Relaxed structures from a DFT study of gaseous Se(CF3); name: (trifluoromethyl)selenium

They can include metastable forms and fragments. An ion may have rearranged or come apart. Learned potentials proposed many of the starting structures.

The neutral form of Se(CF3) (1 C, 3 F and 1 Se atoms, doublet), relaxed in ωB97X-D3(BJ):
5
pbc="F F F"
Se 0.375 0.313 -1.784
F 1.087 -0.293 0.805
C -0.016 -0.027 0.098
F -0.594 1.066 0.617
F -0.852 -1.059 0.264

The cation of Se(CF3) (1 C, 3 F and 1 Se atoms, charge +1, triplet), relaxed in ωB97X-D3(BJ):
5
pbc="F F F"
Se 0.394 0.332 -1.806
F 1.097 -0.297 0.769
C -0.041 -0.034 0.186
F -0.595 1.053 0.648
F -0.855 -1.054 0.203

The anion of Se(CF3) (1 C, 3 F and 1 Se atoms, charge -1, singlet), relaxed in ωB97X-D3(BJ):
5
pbc="F F F"
Se 0.395 0.281 -1.805
F 1.082 -0.282 0.825
C -0.008 -0.006 0.035
F -0.606 1.059 0.664
F -0.864 -1.052 0.28
